Relaxed structures: P-6m2 MoP(10-10) on Pmn21 Ag3PS4(010)

10 cells of MoP(10-10) on 2 of Ag3PS4(010), with [1-210] along [001]; the film is strained by +0.5% and −4.9% in the plane and +2.2% along its normal. The learned potential PET-MAD placed the film on the substrate, for up to three pairs of terminations. DFT then relaxed up to 6 Å on each side of the interface, with the rest of the substrate held and the rest of the film rigid, and the same atoms of each slab alone.

The interface (48 Ag, 50 Mo, 66 P and 64 S atoms), relaxed in r2SCAN+rVV10:
228
Lattice="6.4887 0 0 0 15.1142 0 0 0 53.76" pbc="T T F"
S 6.057 2.116 6.934
S 6.057 5.45 6.941
S 6.057 9.674 6.934
S 6.057 13.007 6.941
Ag 3.854 1.743 7.913
Ag 3.85 5.804 7.924
Ag 3.854 9.3 7.913
Ag 3.85 13.361 7.924
P 0.174 3.782 7.977
S 2.227 3.775 7.977
P 0.174 11.339 7.977
S 2.227 11.332 7.977
Ag 6.319 0.006 8.396
Ag 6.319 7.563 8.396
S 2.489 0 8.986
S 2.489 7.557 8.986
S 5.776 3.778 9.871
S 5.776 11.335 9.871
Ag 3.12 3.776 10.372
Ag 3.12 11.333 10.372
P 3.419 0 10.832
P 3.419 7.557 10.832
S 5.467 7.554 10.81
S 5.467 15.111 10.81
Ag 0.328 2.185 11.483
Ag 0.328 5.371 11.484
Ag 0.328 9.742 11.483
Ag 0.328 12.928 11.484
S 2.776 1.675 11.841
S 2.776 5.882 11.841
S 2.776 9.232 11.841
S 2.776 13.439 11.841
S 6.021 2.103 13.969
S 6.021 5.454 13.969
S 6.021 9.661 13.969
S 6.021 13.011 13.969
Ag 3.581 1.687 14.287
Ag 3.581 5.87 14.287
Ag 3.581 9.244 14.287
Ag 3.581 13.428 14.287
P 0.167 3.778 14.994
S 2.207 3.778 15.011
P 0.167 11.336 14.994
S 2.207 11.336 15.011
Ag 6.468 0 15.33
Ag 6.468 7.557 15.33
S 2.545 0 15.809
S 2.545 7.557 15.809
S 5.789 3.778 16.856
S 5.789 11.336 16.856
Ag 3.223 3.778 17.335
Ag 3.223 11.336 17.335
P 3.411 0 17.671
S 5.451 0 17.654
P 3.411 7.557 17.671
S 5.451 7.557 17.654
Ag 0.337 2.092 18.378
Ag 0.337 5.465 18.378
Ag 0.337 9.649 18.378
Ag 0.337 13.022 18.378
S 2.776 1.675 18.696
S 2.776 5.882 18.696
S 2.776 9.232 18.696
S 2.776 13.439 18.696
S 6.021 2.103 20.824
S 6.021 5.454 20.824
S 6.021 9.661 20.824
S 6.021 13.011 20.824
Ag 3.581 1.687 21.142
Ag 3.581 5.87 21.142
Ag 3.581 9.244 21.142
Ag 3.581 13.428 21.142
P 0.167 3.778 21.849
P 0.167 11.336 21.849
S 2.207 3.778 21.866
S 2.207 11.336 21.866
Ag 6.468 0 22.184
Ag 6.468 7.557 22.184
S 2.545 0 22.664
S 2.545 7.557 22.664
S 5.789 3.778 23.71
S 5.789 11.336 23.71
Ag 3.223 3.778 24.19
Ag 3.223 11.336 24.19
P 3.411 0 24.526
S 5.451 0 24.508
P 3.411 7.557 24.526
S 5.451 7.557 24.508
Ag 0.337 2.092 25.232
Ag 0.337 5.465 25.232
Ag 0.337 9.649 25.232
Ag 0.337 13.022 25.232
S 2.776 1.675 25.55
S 2.776 5.882 25.55
S 2.776 9.232 25.55
S 2.776 13.439 25.55
S 6.021 2.103 27.679
S 6.021 5.454 27.679
S 6.021 9.661 27.679
S 6.021 13.011 27.679
Ag 3.507 2.236 27.956
Ag 3.507 5.317 27.955
Ag 3.614 9.158 27.999
Ag 3.614 13.513 27.999
S 2.253 11.336 28.224
P 0.256 11.336 28.628
P 0.024 3.778 28.835
Ag 0.081 7.569 28.969
Ag 0.08 15.102 28.969
S 2.59 0.2 29.322
S 2.59 7.355 29.32
S 2.029 3.777 29.364
Ag 3.69 11.332 30.243
S 5.402 3.781 30.577
S 6.146 11.336 30.578
S 5.383 0.039 31.196
S 5.382 7.517 31.194
P 3.359 7.803 31.165
P 3.359 14.865 31.166
S 2.778 9.595 31.891
S 2.781 13.072 31.89
Ag 2.677 3.774 31.953
Ag 0.214 9.447 32.237
Ag 0.216 13.222 32.237
S 2.402 1.165 32.398
S 2.406 6.385 32.396
Ag 5.974 2.199 32.599
Ag 6.011 5.357 32.593
P 2.776 3.776 34.522
P 6.019 0.724 34.645
P 2.765 0.755 34.615
P 6.014 3.776 34.64
P 2.765 6.796 34.615
P 6.018 6.827 34.643
P 6.002 9.835 34.557
P 6.002 12.831 34.557
P 2.769 9.835 34.705
P 2.769 12.831 34.703
Mo 1.161 2.267 35.667
Mo 4.38 2.266 35.667
Mo 1.16 5.285 35.666
Mo 4.38 5.286 35.668
Mo 1.149 8.32 35.675
Mo 4.383 8.31 35.677
Mo 1.137 11.333 35.71
Mo 4.405 11.333 35.685
Mo 1.15 14.345 35.675
Mo 4.383 14.356 35.677
P 1.142 0.754 37.545
P 4.39 0.753 37.545
P 1.144 3.776 37.548
P 4.391 3.776 37.544
P 1.142 6.797 37.544
P 4.39 6.799 37.545
P 1.14 9.819 37.564
P 4.391 9.815 37.559
P 1.14 12.847 37.564
P 4.391 12.851 37.559
Mo 2.767 2.265 38.505
Mo 6.011 2.264 38.522
Mo 2.767 5.287 38.505
Mo 6.011 5.287 38.521
Mo 2.764 8.308 38.517
Mo 6.011 8.308 38.52
Mo 2.765 11.333 38.519
Mo 6.008 11.333 38.514
Mo 2.764 14.358 38.517
Mo 6.011 14.358 38.52
P 2.767 0.753 40.409
P 6.011 0.753 40.409
P 2.767 3.775 40.409
P 6.011 3.775 40.409
P 2.767 6.798 40.409
P 6.011 6.798 40.409
P 2.767 9.821 40.409
P 6.011 9.821 40.409
P 2.767 12.844 40.409
P 6.011 12.844 40.409
Mo 1.144 2.266 41.37
Mo 4.388 2.266 41.37
Mo 1.144 5.289 41.37
Mo 4.388 5.289 41.37
Mo 1.144 8.312 41.37
Mo 4.388 8.312 41.37
Mo 1.144 11.334 41.37
Mo 4.388 11.334 41.37
Mo 1.144 14.357 41.37
Mo 4.388 14.357 41.37
P 1.145 0.755 43.26
P 4.389 0.755 43.26
P 1.145 3.778 43.26
P 4.389 3.778 43.26
P 1.145 6.801 43.26
P 4.389 6.801 43.26
P 1.145 9.823 43.26
P 4.389 9.823 43.26
P 1.145 12.846 43.26
P 4.389 12.846 43.26
Mo 2.766 2.268 44.222
Mo 6.011 2.268 44.222
Mo 2.766 5.291 44.222
Mo 6.011 5.291 44.222
Mo 2.766 8.314 44.222
Mo 6.011 8.314 44.222
Mo 2.766 11.337 44.222
Mo 6.011 11.337 44.222
Mo 2.766 14.36 44.222
Mo 6.011 14.36 44.222
P 2.764 0.757 46.142
P 6.008 0.757 46.142
P 2.764 3.78 46.142
P 6.008 3.78 46.142
P 2.764 6.803 46.142
P 6.008 6.803 46.142
P 2.764 9.825 46.142
P 6.008 9.825 46.142
P 2.764 12.848 46.142
P 6.008 12.848 46.142
Mo 1.141 2.27 46.907
Mo 4.385 2.27 46.907
Mo 1.141 5.293 46.907
Mo 4.385 5.293 46.907
Mo 1.141 8.316 46.907
Mo 4.385 8.316 46.907
Mo 1.141 11.339 46.907
Mo 4.385 11.339 46.907
Mo 1.141 14.361 46.907
Mo 4.385 14.361 46.907

The strained slab of P-6m2 MoP(10-10) alone (50 Mo and 50 P atoms), relaxed in r2SCAN+rVV10:
100
Lattice="6.4887 0 0 0 15.1142 0 0 0 25.6" pbc="T T F"
P 2.767 0.753 6.618
P 6.011 0.753 6.618
P 2.767 3.776 6.618
P 6.011 3.776 6.618
P 2.767 6.799 6.618
P 6.011 6.798 6.618
P 2.767 9.821 6.618
P 6.011 9.821 6.618
P 2.767 12.844 6.618
P 6.011 12.844 6.618
Mo 1.145 2.264 7.695
Mo 4.389 2.264 7.695
Mo 1.145 5.287 7.695
Mo 4.389 5.287 7.695
Mo 1.145 8.31 7.695
Mo 4.389 8.31 7.695
Mo 1.145 11.333 7.695
Mo 4.389 11.333 7.695
Mo 1.145 14.356 7.695
Mo 4.389 14.356 7.695
P 1.145 0.753 9.558
P 4.389 0.753 9.558
P 1.145 3.776 9.558
P 4.389 3.776 9.558
P 1.145 6.798 9.558
P 4.389 6.798 9.558
P 1.145 9.821 9.558
P 4.389 9.821 9.558
P 1.145 12.844 9.558
P 4.389 12.844 9.558
Mo 2.767 2.264 10.516
Mo 6.011 2.264 10.516
Mo 2.767 5.287 10.516
Mo 6.011 5.287 10.516
Mo 2.767 8.31 10.516
Mo 6.011 8.31 10.516
Mo 2.767 11.333 10.516
Mo 6.011 11.333 10.516
Mo 2.767 14.356 10.516
Mo 6.011 14.356 10.516
P 2.767 0.752 12.412
P 6.012 0.752 12.412
P 2.767 3.775 12.412
P 6.012 3.775 12.412
P 2.767 6.798 12.412
P 6.012 6.798 12.412
P 2.767 9.821 12.412
P 6.012 9.821 12.412
P 2.767 12.844 12.412
P 6.012 12.844 12.412
Mo 1.144 2.266 13.373
Mo 4.389 2.266 13.373
Mo 1.144 5.289 13.373
Mo 4.389 5.289 13.373
Mo 1.144 8.312 13.373
Mo 4.389 8.312 13.373
Mo 1.144 11.334 13.373
Mo 4.389 11.334 13.373
Mo 1.144 14.357 13.373
Mo 4.389 14.357 13.373
P 1.145 0.755 15.264
P 4.39 0.755 15.264
P 1.145 3.778 15.264
P 4.39 3.778 15.264
P 1.145 6.801 15.264
P 4.39 6.801 15.264
P 1.145 9.823 15.264
P 4.39 9.823 15.264
P 1.145 12.846 15.264
P 4.39 12.846 15.264
Mo 2.767 2.268 16.226
Mo 6.011 2.268 16.226
Mo 2.767 5.291 16.226
Mo 6.011 5.291 16.226
Mo 2.767 8.314 16.226
Mo 6.011 8.314 16.226
Mo 2.767 11.337 16.226
Mo 6.011 11.337 16.226
Mo 2.767 14.36 16.226
Mo 6.011 14.36 16.226
P 2.764 0.757 18.146
P 6.009 0.757 18.146
P 2.764 3.78 18.146
P 6.009 3.78 18.146
P 2.764 6.802 18.146
P 6.009 6.802 18.146
P 2.764 9.825 18.146
P 6.009 9.825 18.146
P 2.764 12.848 18.146
P 6.009 12.848 18.146
Mo 1.141 2.27 18.91
Mo 4.386 2.27 18.91
Mo 1.141 5.293 18.91
Mo 4.386 5.293 18.91
Mo 1.141 8.316 18.91
Mo 4.386 8.316 18.91
Mo 1.141 11.339 18.91
Mo 4.386 11.339 18.91
Mo 1.141 14.361 18.91
Mo 4.386 14.361 18.91
